Relaxed structures from a DFT study of W on Si's site in SiC (P63mc)

They can include metastable forms and reference structures, such as a clean host or a free molecule. Learned potentials proposed many of the starting structures, and made any amorphous part.

A periodic cell (C48Si47W, charge +2), relaxed in r2SCAN:
96
Lattice="0 0 10.0772 9.2335 5.3309 0 0 10.6619 0" pbc="T T T"
Si 1.548 2.724 0.017
Si 4.612 2.662 0.007
Si 0.001 5.339 0.005
Si 3.08 5.332 0.007
Si 6.1 5.31 0.017
Si 1.588 7.959 0.016
Si 4.624 7.994 0.005
Si 7.686 8.058 0.016
Si 3.134 10.64 0.017
Si 6.158 10.662 0.007
Si 7.648 13.29 0.017
C 0 0 1.913
C 1.543 2.671 1.891
C 4.616 2.666 1.89
C 0 5.332 1.889
C 3.078 5.331 1.889
C 6.148 5.333 1.892
C 1.542 7.99 1.891
C 4.617 7.997 1.888
C 7.691 8.003 1.891
C 3.084 10.663 1.891
C 6.155 10.663 1.889
C 7.691 13.321 1.892
Si 3.083 1.78 2.526
Si 4.605 4.438 2.529
Si 7.649 4.417 2.536
Si 1.539 4.454 2.528
Si 3.087 7.101 2.528
Si 6.149 7.112 2.525
Si 9.232 7.158 2.535
Si 1.581 9.747 2.534
Si 4.626 9.769 2.528
Si 7.691 9.785 2.528
Si 6.145 12.432 2.529
Si 9.232 12.432 2.525
C 0 1.779 4.416
C 3.079 1.777 4.414
C 1.539 4.444 4.416
C 4.614 4.442 4.416
C 7.692 4.442 4.417
C 3.079 7.107 4.416
C 6.154 7.109 4.414
C 1.539 9.772 4.416
C 4.618 9.773 4.416
C 7.694 9.776 4.416
C 6.153 12.438 4.416
C 9.232 12.437 4.414
Si 0 0 5.028
Si 1.546 2.672 5.032
Si 4.618 2.667 5.039
Si 0.001 5.33 5.039
Si 3.078 5.331 5.04
Si 6.147 5.335 5.032
Si 1.54 7.987 5.031
Si 4.616 7.997 5.039
Si 7.689 8.003 5.031
Si 3.086 10.665 5.031
Si 6.156 10.662 5.039
Si 7.693 13.319 5.032
C -0.001 0 6.941
C 1.541 2.673 6.924
C 4.616 2.665 6.926
C 0.001 5.332 6.927
C 3.078 5.331 6.926
C 6.148 5.328 6.924
C 1.545 7.992 6.923
C 4.618 7.997 6.926
C 7.695 8.005 6.923
C 3.085 10.658 6.923
C 6.155 10.663 6.925
C 7.688 13.322 6.924
Si 1.562 0.901 7.502
Si 7.672 6.234 7.502
Si 0.001 8.858 7.502
Si 0.002 3.561 7.551
Si 3.085 3.559 7.553
Si 6.152 3.551 7.551
Si 1.542 6.213 7.553
Si 4.61 6.223 7.553
Si 3.084 8.882 7.551
Si 6.152 8.891 7.552
Si 7.694 11.543 7.553
Si 4.624 11.553 7.553
C 0.002 3.561 9.449
C 6.153 3.553 9.449
C 1.544 6.212 9.449
C 4.606 6.223 9.449
C 7.617 6.268 9.426
C 0.002 8.794 9.427
C 3.085 8.882 9.449
C 6.152 8.895 9.448
C 7.693 11.539 9.449
C 1.614 11.592 9.428
C 3.087 3.559 9.45
C 4.625 11.555 9.45
W 9.229 5.329 10.024

A periodic cell (C48Si47W, atomic moments summing to 1.7 μB), relaxed in r2SCAN:
96
Lattice="0 0 10.0772 9.2335 5.3309 0 0 10.6619 0" pbc="T T T"
Si 1.566 2.702 0.007
Si 3.079 5.332 0.002
Si 6.111 5.337 0.006
Si 1.559 7.955 0.007
Si 7.668 8.034 0.007
Si 3.123 10.667 0.007
Si 6.157 10.662 0.002
Si 7.678 13.287 0.006
C 1.54 2.672 1.893
C 4.615 2.665 1.885
C 0 5.332 1.886
C 3.078 5.331 1.889
C 6.149 5.33 1.893
C 1.544 7.992 1.893
C 4.618 7.996 1.885
C 7.694 8.003 1.893
C 3.084 10.66 1.892
C 6.156 10.663 1.889
C 7.69 13.322 1.893
C -0.001 0 1.97
Si 3.076 1.777 2.518
Si 1.538 4.448 2.521
Si 4.611 4.439 2.521
Si 7.684 4.437 2.534
Si 3.082 7.105 2.521
Si 6.154 7.108 2.519
Si 9.232 7.116 2.536
Si 1.546 9.768 2.536
Si 4.621 9.771 2.521
Si 7.693 9.779 2.521
Si 6.149 12.436 2.521
Si 9.232 12.438 2.519
C -0.001 1.782 4.436
C 3.076 1.777 4.412
C 1.537 4.449 4.411
C 4.61 4.439 4.41
C 7.69 4.44 4.435
C 0 7.109 4.413
C 3.083 7.106 4.411
C 6.156 7.107 4.413
C 1.543 9.771 4.436
C 4.622 9.77 4.411
C 7.695 9.78 4.411
C 6.149 12.437 4.41
Si 1.541 2.675 5.035
Si 4.614 2.664 5.038
Si 0 5.334 5.039
Si 3.078 5.331 5.036
Si 6.146 5.328 5.034
Si 1.546 7.989 5.035
Si 4.619 7.996 5.039
Si 7.692 8.006 5.036
Si 3.088 10.66 5.035
Si 6.156 10.662 5.036
Si 7.688 13.32 5.034
Si 0 0 5.06
C 1.543 2.681 6.915
C 4.617 2.666 6.926
C 0 5.332 6.928
C 3.078 5.331 6.921
C 6.14 5.327 6.914
C 1.55 7.986 6.916
C 4.618 7.996 6.927
C 7.69 8.011 6.916
C 3.093 10.658 6.915
C 6.155 10.662 6.921
C 7.684 13.316 6.914
C 0 0 6.988
Si 1.584 0.914 7.539
Si 7.651 6.244 7.54
Si 0 8.835 7.539
Si 0.001 3.554 7.556
Si 3.084 3.56 7.557
Si 6.158 3.555 7.556
Si 1.544 6.212 7.558
Si 4.609 6.22 7.558
Si 3.079 8.885 7.555
Si 6.152 8.893 7.558
Si 7.692 11.543 7.558
Si 4.626 11.553 7.557
C 1.691 0.977 9.402
C 7.54 6.31 9.402
C 0.001 8.707 9.402
C 0.002 3.549 9.453
C 3.099 3.575 9.451
C 6.162 3.558 9.454
C 1.549 6.191 9.451
C 4.589 6.227 9.452
C 3.075 8.889 9.453
C 6.137 8.909 9.452
C 7.688 11.523 9.452
C 4.646 11.559 9.451
W 0 0 9.968
Si 4.62 2.668 10.075
Si 0 5.326 10.075
Si 4.613 7.999 10.075

A periodic cell (C48Si47W, charge -2), relaxed in r2SCAN:
96
Lattice="0 0 10.0772 9.2335 5.3309 0 0 10.6619 0" pbc="T T T"
Si 1.574 2.703 0.025
Si 4.624 2.677 0.005
Si 3.078 5.341 0.011
Si 6.112 5.359 0.022
Si 1.54 7.959 0.024
Si 4.606 8.009 0.004
Si 7.655 8.03 0.024
Si 3.121 10.685 0.025
Si 6.157 10.669 0.011
Si 9.231 10.659 0.004
Si 7.689 13.288 0.022
C 0.004 0.009 1.833
C 1.543 2.683 1.909
C 4.616 2.673 1.897
C 0.001 5.341 1.897
C 3.079 5.34 1.903
C 6.144 5.338 1.907
C 1.547 7.996 1.907
C 4.619 8.004 1.897
C 7.692 8.014 1.907
C 3.089 10.668 1.909
C 6.158 10.669 1.904
C 7.687 13.327 1.908
Si 3.074 1.783 2.529
Si 4.614 4.447 2.534
Si 1.538 4.454 2.535
Si 7.722 4.467 2.494
Si -0.001 7.119 2.527
Si 3.082 7.116 2.534
Si 6.158 7.115 2.528
Si 9.232 7.084 2.496
Si 1.511 9.795 2.495
Si 4.62 9.777 2.534
Si 7.697 9.784 2.534
Si 6.151 12.447 2.534
C 0 1.787 4.42
C 3.077 1.784 4.423
C 4.612 4.444 4.423
C 1.538 4.46 4.423
C 7.696 4.452 4.415
C -0.001 7.118 4.422
C 3.086 7.115 4.423
C 6.157 7.115 4.422
C 1.541 9.78 4.419
C 4.624 9.776 4.422
C 7.698 9.789 4.423
C 6.147 12.445 4.423
Si 1.533 2.678 5.043
Si 6.158 5.335 5.043
Si 1.543 8.007 5.044
Si 7.699 8.007 5.044
Si 3.079 10.661 5.043
Si 7.691 13.339 5.043
Si 0.003 0.009 5.075
Si 4.613 2.672 5.058
Si 0.001 5.346 5.059
Si 3.08 5.341 5.053
Si 4.623 8.001 5.058
Si 6.159 10.67 5.053
C 1.537 2.691 6.916
C 4.616 2.673 6.944
C 3.079 5.339 6.933
C 6.143 5.334 6.919
C 1.546 7.992 6.921
C 4.613 8.006 6.942
C 7.688 8.018 6.921
C 3.092 10.659 6.916
C 6.156 10.672 6.932
C 9.232 10.666 6.943
C 7.682 13.327 6.919
C 0.004 0.01 6.967
Si 1.575 0.916 7.579
Si -0.001 3.544 7.572
Si 3.077 3.565 7.571
Si 6.171 3.571 7.573
Si 1.542 6.225 7.568
Si 4.615 6.226 7.567
Si 7.665 6.243 7.587
Si 3.062 8.9 7.572
Si 6.155 8.897 7.567
Si 4.619 11.556 7.57
Si 7.692 11.558 7.568
Si 9.231 14.19 7.587
C 1.779 1.036 9.393
C 7.463 6.357 9.399
C 9.229 13.959 9.4
C 3.107 3.593 9.463
C 6.165 3.568 9.47
C 1.551 6.184 9.461
C 4.576 6.237 9.463
C 3.064 8.899 9.469
C 6.124 8.926 9.46
C 9.232 8.878 9.47
C 7.682 11.518 9.464
C 4.658 11.567 9.463
W 0.016 0.017 9.628

A periodic cell (C48Si47W, charge -2, atomic moments summing to 1.3 μB), relaxed in r2SCAN:
96
Lattice="0 0 10.0772 9.2335 5.3309 0 0 10.6619 0" pbc="T T T"
Si 1.557 2.705 0.022
Si 3.072 5.339 0.005
Si 6.13 5.335 0.01
Si 1.531 7.966 0.013
Si 7.665 8.002 0.011
Si 3.12 10.661 0.022
Si 6.157 10.654 0.005
Si 7.682 13.302 0.012
C 1.545 2.681 1.906
C 4.614 2.665 1.887
C 0 5.333 1.89
C 3.079 5.335 1.895
C 6.148 5.329 1.898
C 1.542 7.991 1.899
C 4.619 7.996 1.891
C 7.693 8.001 1.897
C 0.017 10.669 1.906
C 3.094 10.66 1.906
C 6.159 10.662 1.895
C 7.687 13.321 1.9
Si 0.002 1.754 2.501
Si 3.074 1.776 2.521
Si 1.539 4.449 2.522
Si 4.614 4.441 2.52
Si 7.722 4.458 2.484
Si 3.08 7.108 2.52
Si 6.157 7.103 2.518
Si 1.521 9.786 2.505
Si 4.622 9.77 2.522
Si 7.695 9.775 2.52
Si 6.152 12.438 2.52
Si 9.229 12.443 2.519
C 0.002 1.783 4.428
C 3.075 1.776 4.417
C 4.609 4.436 4.413
C 7.695 4.443 4.419
C 1.536 4.455 4.414
C 3.083 7.106 4.415
C 6.157 7.106 4.416
C 1.546 9.771 4.43
C 4.625 9.766 4.414
C 7.696 9.779 4.415
C 6.145 12.435 4.413
C 9.232 12.441 4.416
Si 1.536 2.675 5.034
Si 4.612 2.663 5.045
Si 0 5.337 5.046
Si 3.078 5.332 5.041
Si 6.155 5.324 5.033
Si 1.544 7.998 5.039
Si 4.622 7.993 5.046
Si 7.699 8 5.038
Si 3.085 10.655 5.035
Si 6.157 10.662 5.041
Si 7.687 13.329 5.032
Si 0.003 0.001 5.067
C 1.541 2.685 6.909
C 4.614 2.664 6.932
C 3.076 5.332 6.924
C 6.136 5.324 6.91
C 1.548 7.985 6.918
C 4.615 7.996 6.932
C 7.689 8.011 6.917
C 3.096 10.655 6.91
C 6.155 10.661 6.924
C 9.232 10.662 6.932
C 7.678 13.315 6.91
C 9.229 5.33 6.997
Si 1.588 0.916 7.558
Si 3.077 3.56 7.566
Si 6.158 3.555 7.562
Si 1.54 6.215 7.567
Si 4.61 6.219 7.569
Si 7.646 6.243 7.569
Si 3.068 8.888 7.567
Si 6.152 8.889 7.568
Si 9.232 8.877 7.565
Si 4.621 11.548 7.566
Si 7.69 11.546 7.569
Si 9.23 14.164 7.57
C 1.786 1.034 9.385
C 7.49 6.314 9.396
C 9.211 13.986 9.398
C 3.092 3.588 9.458
C 6.149 3.551 9.455
C 1.543 6.188 9.456
C 4.58 6.223 9.46
C 3.067 8.882 9.458
C 6.13 8.906 9.457
C 9.224 8.88 9.458
C 4.651 11.548 9.457
C 7.677 11.517 9.46
W 0.083 10.698 9.783
Si 4.612 2.664 10.071
Si 4.606 7.993 10.076
Si 9.224 10.657 10.075

A periodic cell (C48Si47W, charge -4), relaxed in r2SCAN:
96
Lattice="0 0 10.0772 9.2335 5.3309 0 0 10.6619 0" pbc="T T T"
Si 1.559 2.692 0.021
Si 3.071 5.337 0.001
Si 6.144 5.325 0.008
Si 1.534 7.957 0.01
Si 7.661 8.008 0.009
Si 3.116 10.668 0.021
Si 6.155 10.655 0.001
Si 7.683 13.321 0.01
C 0.027 10.675 1.839
C 1.55 2.686 1.903
C 4.615 2.664 1.882
C 0.005 5.337 1.888
C 3.083 5.336 1.894
C 6.147 5.33 1.894
C 1.549 7.991 1.897
C 4.625 7.997 1.89
C 7.695 8.006 1.897
C 3.101 10.66 1.903
C 6.164 10.663 1.895
C 7.69 13.319 1.896
Si 7.737 15.127 2.433
Si 0.014 1.739 2.476
Si 3.07 1.774 2.515
Si 1.541 4.449 2.513
Si 4.616 4.444 2.516
Si 3.089 7.106 2.517
Si 6.159 7.101 2.515
Si 1.513 9.802 2.481
Si 4.625 9.77 2.513
Si 7.698 9.781 2.518
Si 6.158 12.438 2.515
Si 9.228 12.446 2.515
C 3.071 1.772 4.414
C 4.609 4.433 4.411
C 7.694 4.442 4.393
C 1.535 4.454 4.41
C 0 7.113 4.413
C 3.087 7.106 4.412
C 6.16 7.105 4.413
C 9.231 7.112 4.407
C 1.542 9.768 4.409
C 4.625 9.764 4.41
C 7.697 9.781 4.412
C 6.144 12.436 4.41
Si 1.528 2.67 5.033
Si 4.608 2.66 5.046
Si 0 5.341 5.049
Si 3.08 5.332 5.041
Si 6.162 5.322 5.029
Si 1.545 8.001 5.037
Si 4.626 7.991 5.049
Si 7.701 7.998 5.036
Si 3.078 10.65 5.034
Si 6.158 10.662 5.041
Si 7.69 13.337 5.029
Si 0.003 0.001 5.063
C 1.534 2.685 6.905
C 4.614 2.663 6.931
C 3.078 5.33 6.92
C 6.142 5.324 6.907
C 1.548 7.982 6.913
C 4.614 7.995 6.932
C 7.687 8.009 6.912
C 3.093 10.648 6.907
C 6.155 10.661 6.92
C 9.232 10.66 6.932
C 7.681 13.318 6.906
C 0.005 10.663 6.951
Si 1.575 0.91 7.58
Si 3.073 3.555 7.564
Si 6.169 3.561 7.562
Si 1.542 6.216 7.561
Si 4.615 6.216 7.566
Si 7.668 6.229 7.58
Si 3.062 8.89 7.566
Si 6.155 8.888 7.561
Si 9.231 8.866 7.566
Si 4.616 11.545 7.564
Si 7.691 11.55 7.566
Si 9.229 14.185 7.58
C 6.139 3.545 9.448
C 7.447 6.343 9.384
C 1.809 11.705 9.39
C 9.217 13.941 9.387
C 3.089 3.591 9.453
C 1.543 6.18 9.451
C 4.575 6.221 9.46
C 3.066 8.88 9.458
C 6.125 8.91 9.453
C 9.223 8.879 9.458
C 4.655 11.544 9.452
C 7.674 11.516 9.46
W 0.037 0.021 9.617
Si 4.605 2.659 10.063
Si 4.603 7.993 10.073
Si 9.222 10.655 10.071

A periodic cell (C48Si47W, charge -3, atomic moments summing to 0.4 μB), relaxed in r2SCAN:
96
Lattice="0 0 10.0772 9.2335 5.3309 0 0 10.6619 0" pbc="T T T"
Si 1.565 2.704 0.023
Si 3.073 5.345 0.008
Si 6.128 5.347 0.012
Si 1.538 7.962 0.017
Si 4.606 8.003 0
Si 7.657 8.023 0.016
Si 3.119 10.68 0.023
Si 6.156 10.665 0.008
Si 9.225 10.662 0
Si 7.687 13.309 0.013
C 0.018 0.018 1.838
C 1.548 2.69 1.908
C 4.616 2.674 1.891
C 0.003 5.342 1.894
C 3.081 5.343 1.902
C 6.146 5.338 1.9
C 1.548 7.999 1.904
C 4.621 8.006 1.895
C 7.694 8.014 1.903
C 3.096 10.67 1.908
C 6.161 10.67 1.902
C 7.689 13.327 1.901
Si 0.006 1.752 2.488
Si 3.075 1.784 2.525
Si 1.54 4.456 2.528
Si 4.617 4.45 2.527
Si 7.731 4.471 2.465
Si 3.084 7.117 2.528
Si 6.158 7.112 2.522
Si 1.513 9.802 2.49
Si 4.622 9.779 2.528
Si 7.698 9.786 2.528
Si 6.155 12.447 2.526
Si 9.231 12.452 2.522
C -0.001 1.79 4.416
C 3.076 1.784 4.421
C 4.612 4.444 4.419
C 1.538 4.461 4.419
C 7.697 4.451 4.404
C -0.001 7.118 4.418
C 3.086 7.115 4.42
C 6.157 7.115 4.418
C 1.542 9.778 4.416
C 4.624 9.776 4.419
C 7.697 9.789 4.42
C 6.146 12.445 4.419
Si 1.531 2.679 5.041
Si 6.162 5.334 5.038
Si 1.543 8.008 5.043
Si 7.699 8.005 5.043
Si 3.078 10.661 5.041
Si 7.692 13.343 5.038
Si 0.004 0.011 5.072
Si 4.612 2.671 5.055
Si 0 5.346 5.056
Si 3.081 5.342 5.051
Si 4.624 8.001 5.056
Si 6.159 10.67 5.051
C 1.535 2.693 6.913
C 4.616 2.673 6.941
C 3.078 5.339 6.93
C 6.143 5.333 6.915
C 1.546 7.992 6.92
C 4.613 8.005 6.939
C 7.686 8.016 6.92
C 3.093 10.656 6.913
C 6.155 10.671 6.929
C 9.231 10.667 6.939
C 7.681 13.327 6.914
C 0.008 0.011 6.959
Si 1.576 0.919 7.58
Si 3.075 3.564 7.57
Si 6.172 3.571 7.571
Si 1.541 6.224 7.566
Si 4.616 6.225 7.569
Si 7.668 6.236 7.589
Si 3.061 8.899 7.572
Si 6.154 8.896 7.566
Si 9.231 8.874 7.572
Si 4.617 11.555 7.57
Si 7.691 11.559 7.569
Si 9.228 14.194 7.588
C 1.8 1.048 9.392
C 7.454 6.354 9.395
C 9.223 13.953 9.396
C 3.097 3.598 9.461
C 6.15 3.56 9.462
C 1.546 6.185 9.458
C 4.574 6.233 9.463
C 3.067 8.893 9.466
C 6.124 8.923 9.459
C 9.226 8.884 9.466
C 7.677 11.521 9.463
C 4.657 11.559 9.461
W 0.034 0.026 9.626
Si 4.613 2.673 10.073

A periodic cell (C48Si47W, charge -1, atomic moments summing to 0.9 μB), relaxed in r2SCAN:
96
Lattice="0 0 10.0772 9.2335 5.3309 0 0 10.6619 0" pbc="T T T"
Si 1.572 2.695 0.017
Si 4.624 2.678 0.004
Si 0.002 5.334 0.003
Si 3.081 5.336 0.009
Si 6.12 5.355 0.022
Si 1.563 7.954 0.023
Si 4.613 8.009 0.003
Si 7.662 8.047 0.021
Si 3.11 10.689 0.017
Si 6.154 10.673 0.009
Si 7.684 13.294 0.023
C 1.543 2.68 1.902
C 4.618 2.674 1.894
C 0.001 5.341 1.893
C 3.079 5.339 1.899
C 6.146 5.34 1.905
C 9.228 5.335 1.893
C 1.548 7.999 1.906
C 4.619 8.004 1.893
C 7.694 8.015 1.906
C 3.086 10.671 1.901
C 6.156 10.67 1.898
C 7.69 13.327 1.906
Si 0.002 1.764 2.512
Si 3.076 1.784 2.525
Si 4.614 4.449 2.53
Si 1.537 4.454 2.528
Si 7.706 4.459 2.513
Si 0.001 7.117 2.527
Si 3.083 7.114 2.531
Si 6.157 7.117 2.526
Si 1.524 9.795 2.512
Si 4.619 9.778 2.528
Si 7.696 9.787 2.531
Si 6.152 12.445 2.531
C 3.077 1.785 4.42
C 4.611 4.445 4.42
C 7.689 4.447 4.433
C 1.537 4.457 4.418
C 0 7.116 4.42
C 3.085 7.113 4.419
C 6.155 7.116 4.42
C 9.231 7.115 4.429
C 1.538 9.779 4.43
C 4.621 9.777 4.418
C 7.696 9.79 4.419
C 6.148 12.444 4.42
Si 1.537 2.679 5.039
Si 0 5.343 5.05
Si 3.079 5.34 5.046
Si 6.151 5.335 5.042
Si 1.545 8.001 5.038
Si 7.695 8.011 5.038
Si 3.082 10.665 5.04
Si 6.157 10.67 5.046
Si 7.689 13.333 5.041
Si 4.615 2.672 5.05
Si 9.232 5.337 5.072
Si 4.62 8.002 5.05
C 1.542 2.694 6.916
C 4.619 2.675 6.938
C 0.001 5.338 6.937
C 3.08 5.34 6.928
C 6.141 5.336 6.921
C 1.551 7.991 6.915
C 4.616 8.005 6.937
C 7.689 8.023 6.914
C 3.096 10.664 6.917
C 6.157 10.671 6.928
C 7.684 13.324 6.92
C 0.009 0.016 7.003
Si 1.591 0.928 7.566
Si 0.001 3.557 7.565
Si 3.084 3.57 7.566
Si 6.168 3.569 7.569
Si 1.545 6.223 7.565
Si 4.612 6.229 7.567
Si 7.65 6.253 7.565
Si -0.001 8.843 7.563
Si 3.073 8.897 7.565
Si 6.154 8.901 7.565
Si 4.626 11.56 7.567
Si 7.693 11.553 7.567
C 1.713 1 9.405
C 7.496 6.358 9.399
C 0.01 8.647 9.398
C 0.003 3.556 9.464
C 3.104 3.584 9.459
C 6.169 3.57 9.464
C 1.556 6.19 9.459
C 4.585 6.234 9.462
C 3.073 8.9 9.463
C 6.131 8.926 9.458
C 7.684 11.526 9.462
C 4.649 11.57 9.459
W 9.187 15.959 9.785

A periodic cell (C48Si47W, charge -1, atomic moments summing to 2.1 μB), relaxed in r2SCAN:
96
Lattice="0 0 10.0772 9.2335 5.3309 0 0 10.6619 0" pbc="T T T"
Si 1.561 2.697 0.007
Si 3.08 5.333 0.003
Si 6.145 5.324 0.005
Si 1.554 7.956 0.002
Si 7.668 8.029 0.001
Si 3.117 10.667 0.007
Si 6.158 10.663 0.003
Si 7.683 13.321 0.006
C 1.546 2.678 1.895
C 4.617 2.666 1.884
C 0.002 5.333 1.886
C 3.08 5.333 1.89
C 6.148 5.334 1.893
C 1.546 7.995 1.892
C 4.62 7.998 1.886
C 7.697 8.002 1.892
C 3.091 10.661 1.895
C 6.158 10.663 1.89
C 7.693 13.318 1.894
C 0.021 10.672 1.995
Si 0.008 1.782 2.535
Si 3.076 1.777 2.517
Si 1.54 4.449 2.517
Si 4.614 4.443 2.517
Si 7.701 4.445 2.494
Si 3.084 7.105 2.517
Si 6.155 7.106 2.516
Si 1.547 9.777 2.537
Si 4.622 9.772 2.517
Si 7.695 9.78 2.517
Si 6.155 12.437 2.517
Si 9.231 12.44 2.516
C 3.072 1.774 4.413
C 1.536 4.449 4.411
C 4.608 4.436 4.409
C 7.686 4.438 4.421
C 3.083 7.104 4.411
C 6.156 7.107 4.412
C 9.231 7.116 4.439
C 1.544 9.768 4.44
C 4.621 9.768 4.411
C 7.693 9.78 4.41
C 6.145 12.435 4.409
C 9.232 12.44 4.413
Si 1.538 2.675 5.037
Si 4.611 2.663 5.038
Si 3.078 5.33 5.037
Si 6.149 5.324 5.029
Si 1.546 7.989 5.037
Si 4.619 7.993 5.04
Si 7.692 8.006 5.036
Si 3.085 10.657 5.038
Si 6.154 10.663 5.037
Si 9.232 10.666 5.04
Si 7.685 13.325 5.03
Si 9.229 5.329 5.057
C 1.54 2.681 6.917
C 4.614 2.664 6.924
C 3.078 5.33 6.922
C 6.139 5.326 6.91
C 1.551 7.983 6.915
C 4.617 7.995 6.928
C 7.689 8.014 6.914
C 3.092 10.656 6.917
C 6.155 10.663 6.922
C 9.232 10.664 6.928
C 7.681 13.316 6.91
C -0.001 0 6.985
Si 7.649 6.244 7.543
Si 9.232 14.164 7.544
Si 1.582 0.914 7.553
Si 3.081 3.559 7.563
Si 6.154 3.553 7.554
Si 1.543 6.212 7.562
Si 4.612 6.219 7.568
Si 3.077 8.883 7.56
Si 6.152 8.892 7.563
Si 9.232 8.885 7.559
Si 7.691 11.546 7.568
Si 4.622 11.551 7.562
C 1.711 0.989 9.404
C 6.148 3.549 9.443
C 7.521 6.317 9.39
C 9.232 14.017 9.391
C 3.094 3.579 9.454
C 1.549 6.188 9.453
C 4.593 6.22 9.46
C 3.077 8.884 9.455
C 6.134 8.91 9.454
C 9.232 8.885 9.455
C 7.683 11.53 9.46
C 4.645 11.552 9.453
W 9.224 5.325 9.982
Si 4.615 2.665 10.07
Si 4.613 7.993 10.075
Si 9.227 10.661 10.074

A periodic cell (C48Si47W, charge +1, atomic moments summing to 0.9 μB), relaxed in r2SCAN:
96
Lattice="0 0 10.0772 9.2335 5.3309 0 0 10.6619 0" pbc="T T T"
Si 1.554 2.704 0.011
Si 4.617 2.667 0.004
Si 0.005 5.335 0.005
Si 3.083 5.328 0.007
Si 6.115 5.324 0.013
Si 1.589 7.952 0.018
Si 4.622 7.999 0.005
Si 7.68 8.062 0.016
Si 3.116 10.657 0.011
Si 6.154 10.668 0.007
Si 7.665 13.294 0.014
C 1.541 2.666 1.892
C 4.616 2.665 1.89
C 0 5.333 1.89
C 3.077 5.329 1.891
C 6.146 5.331 1.895
C 1.546 7.991 1.898
C 4.619 7.995 1.89
C 7.693 8.004 1.897
C 3.079 10.664 1.891
C 6.153 10.662 1.891
C 7.689 13.319 1.896
C 9.213 15.977 1.933
Si 3.079 1.778 2.523
Si 1.537 4.449 2.525
Si 4.606 4.439 2.527
Si 7.658 4.422 2.546
Si -0.001 7.105 2.526
Si 3.085 7.102 2.529
Si 6.152 7.109 2.526
Si 9.232 7.13 2.529
Si 1.559 9.761 2.532
Si 4.621 9.769 2.524
Si 7.692 9.783 2.529
Si 6.147 12.432 2.528
C 3.076 1.776 4.413
C 1.537 4.447 4.413
C 4.612 4.44 4.417
C 7.685 4.437 4.433
C 3.081 7.106 4.418
C 6.156 7.106 4.417
C 9.231 7.107 4.421
C 1.538 9.771 4.423
C 4.619 9.77 4.413
C 7.694 9.778 4.418
C 6.151 12.437 4.417
C 9.232 12.441 4.418
Si 1.542 2.673 5.031
Si 4.615 2.665 5.04
Si 0 5.333 5.042
Si 3.077 5.331 5.04
Si 6.146 5.33 5.04
Si 9.23 5.328 5.042
Si 1.542 7.99 5.037
Si 4.619 7.996 5.041
Si 7.691 8.003 5.035
Si 3.086 10.661 5.031
Si 6.155 10.662 5.04
Si 7.689 13.319 5.041
C 1.541 2.68 6.915
C 4.618 2.667 6.928
C 0.001 5.333 6.929
C 3.079 5.332 6.926
C 6.147 5.329 6.927
C 1.546 7.992 6.926
C 4.619 7.997 6.929
C 7.694 8.007 6.924
C 3.091 10.658 6.915
C 6.157 10.664 6.926
C 7.689 13.322 6.929
C 0.001 0.002 6.959
Si 1.573 0.909 7.513
Si 7.669 6.237 7.526
Si 0.001 8.857 7.528
Si 0.003 3.559 7.555
Si 3.084 3.56 7.554
Si 6.155 3.554 7.556
Si 1.544 6.214 7.559
Si 4.612 6.222 7.559
Si 3.084 8.885 7.556
Si 6.153 8.893 7.558
Si 7.694 11.544 7.559
Si 4.624 11.553 7.555
C 1.629 0.945 9.399
C 7.595 6.308 9.427
C 0.022 8.753 9.432
C 0.007 3.562 9.453
C 3.092 3.561 9.451
C 6.162 3.558 9.453
C 1.554 6.199 9.453
C 4.604 6.226 9.454
C 3.087 8.888 9.452
C 6.144 8.909 9.452
C 7.693 11.535 9.455
C 4.628 11.56 9.451
W 9.216 15.981 10.003

A periodic cell (C48Si47W, charge +2), relaxed in r2SCAN:
96
Lattice="0 0 10.0772 9.2335 5.3309 0 0 10.6619 0" pbc="T T T"
C 1.592 2.696 1.861
C 4.62 2.668 1.883
C 0 5.336 1.886
C 3.083 5.332 1.883
C 6.152 5.328 1.888
C 1.541 7.99 1.883
C 4.606 7.998 1.884
C 7.631 8.035 1.863
C 0.002 10.59 1.863
C 3.083 10.659 1.885
C 6.151 10.668 1.882
C 7.692 13.317 1.885
Si 4.61 4.438 2.525
Si 1.544 4.495 2.534
Si 3.077 7.107 2.524
Si 6.101 7.088 2.535
W 9.227 7.105 2.519
Si 1.583 9.737 2.534
Si 4.621 9.769 2.524
Si 7.684 9.83 2.534
Si 3.126 12.417 2.534
Si 6.154 12.438 2.524
Si 9.232 12.445 2.524
Si 7.65 15.068 2.535
C 1.541 4.448 4.417
C 4.616 4.442 4.414
C 3.076 7.106 4.412
C 6.146 7.107 4.418
C 1.543 9.766 4.417
C 4.616 9.773 4.414
C 7.69 9.781 4.417
C 3.083 12.437 4.417
C 6.154 12.438 4.412
C 9.232 12.438 4.414
C 7.69 15.097 4.418
C 9.232 7.107 4.466
Si 0 5.338 5.048
Si 3.087 5.337 5.046
Si 6.149 5.327 5.049
Si 1.54 7.984 5.045
Si 4.605 8 5.046
Si 3.084 10.658 5.048
Si 6.146 10.669 5.046
Si 4.627 13.332 5.046
Si 7.692 13.314 5.047
Si 1.591 2.695 5.062
Si 7.641 8.027 5.061
Si 0 10.6 5.061
C 1.542 2.666 6.932
C 0 5.335 6.927
C 3.079 5.333 6.928
C 6.153 5.329 6.928
C 1.54 7.994 6.927
C 4.614 7.996 6.928
C 7.693 7.998 6.931
C 0.001 10.658 6.932
C 3.082 10.659 6.927
C 6.154 10.664 6.928
C 4.619 13.326 6.927
C 7.693 13.325 6.928
Si 0.002 3.564 7.546
Si 7.687 6.215 7.546
Si 1.549 11.545 7.546
Si 3.091 3.561 7.552
Si 1.542 6.219 7.559
Si 4.617 6.221 7.559
Si 0.001 8.87 7.552
Si 3.078 8.883 7.559
Si 6.145 8.892 7.552
Si 4.618 11.552 7.559
Si 7.694 11.55 7.559
Si 6.157 14.214 7.559
C 0.002 3.559 9.444
C 3.087 3.559 9.448
C 7.693 6.218 9.445
C 0.001 8.876 9.449
C 6.149 8.889 9.448
C 1.544 11.548 9.444
C 6.158 3.554 9.453
C 1.54 6.219 9.453
C 4.619 6.221 9.453
C 3.078 8.886 9.452
C 7.696 11.549 9.453
C 4.617 11.551 9.452
Si 1.547 2.669 10.012
Si 7.687 8.002 10.012
Si 0.001 10.653 10.012
Si 0.001 5.339 10.07
Si 3.079 5.336 10.07
Si 6.149 5.327 10.07
Si 1.544 7.993 10.07
Si 4.611 7.995 10.07
Si 3.085 10.658 10.07
Si 6.155 10.668 10.07
Si 4.622 13.325 10.07
Si 7.69 13.322 10.071
